Relaxed structures: Pnma PtSi(101) on I41/amd HfSiO4(101)

3 cells of PtSi(101) on 3 of HfSiO4(101), with [1-1-1] along [10-1]; the film is strained by −0.2% and −1.1% in the plane and +0.6% along its normal. The learned potential PET-MAD placed the film on the substrate, for up to three pairs of terminations. DFT then relaxed up to 6 Å on each side of the interface, with the rest of the substrate held and the rest of the film rigid, and the same atoms of each slab alone.

The strained slab of Pnma PtSi(101) alone (36 Pt and 36 Si atoms), relaxed in r2SCAN+rVV10:
72
Lattice="7.1246 5.2712 0 -9.4122 5.2712 0 0 0 24" pbc="T T F"
Si -0.577 1.979 6.409
Si -3.762 3.462 6.879
Pt 0.562 3.971 6.908
Si -7.064 5.299 6.876
Pt 0.974 8.344 6.946
Pt -2.349 10.325 6.94
Pt 4.395 6.537 6.955
Pt -5.809 7.397 7.046
Pt -2.548 5.592 7.056
Si 4.815 4.132 7.595
Si 1.726 5.985 7.577
Si -1.387 7.669 7.566
Si 2.187 3.319 8.429
Si -4.017 6.784 8.391
Si -0.812 5.011 8.465
Si -2.485 2.1 9.111
Si -5.674 3.82 9.091
Si -8.817 5.636 9.1
Pt 3.371 5.314 9.341
Pt -2.832 8.782 9.317
Pt -0.156 2.621 9.416
Pt -3.354 4.314 9.386
Pt -6.464 6.04 9.389
Pt 0.275 7.024 9.423
Pt 2.275 3.216 10.895
Pt -0.916 4.968 10.924
Pt 5.782 5.84 10.945
Pt -4.032 6.727 10.874
Pt 2.642 7.603 10.972
Pt -0.491 9.35 10.971
Si 4.624 3.753 11.079
Si 1.468 5.504 11.098
Si -1.677 7.271 11.086
Si -0.151 2.628 11.768
Si -3.289 4.385 11.768
Si -6.426 6.143 11.768
Si -2.754 1.733 12.547
Si -5.891 3.49 12.547
Si -9.029 5.247 12.547
Si 2.732 4.094 13.241
Si -0.405 5.851 13.241
Si -3.543 7.608 13.241
Pt 1.557 2.007 13.369
Pt -1.581 3.764 13.369
Pt 5.099 4.636 13.421
Pt -4.718 5.521 13.369
Pt 1.962 6.393 13.421
Pt -1.176 8.15 13.421
Pt -2.745 1.74 14.932
Pt -5.883 3.497 14.932
Pt 0.789 4.329 14.949
Pt -9.02 5.254 14.932
Pt -2.349 6.086 14.949
Pt -5.486 7.843 14.949
Si -0.409 2.225 15.227
Si -3.546 3.982 15.227
Si -6.684 5.739 15.227
Si 5.058 4.564 15.889
Si 1.92 6.321 15.889
Si -1.217 8.078 15.889
Si 2.454 3.63 16.794
Si -0.683 5.387 16.794
Si -3.821 7.144 16.794
Pt 3.618 5.673 17.341
Pt 0.48 7.431 17.341
Pt -2.657 9.188 17.341
Pt 0.025 2.996 17.372
Pt -3.112 4.753 17.372
Pt -6.25 6.51 17.372
Si 0.819 0.736 17.486
Si -2.318 2.494 17.486
Si -5.455 4.25 17.486
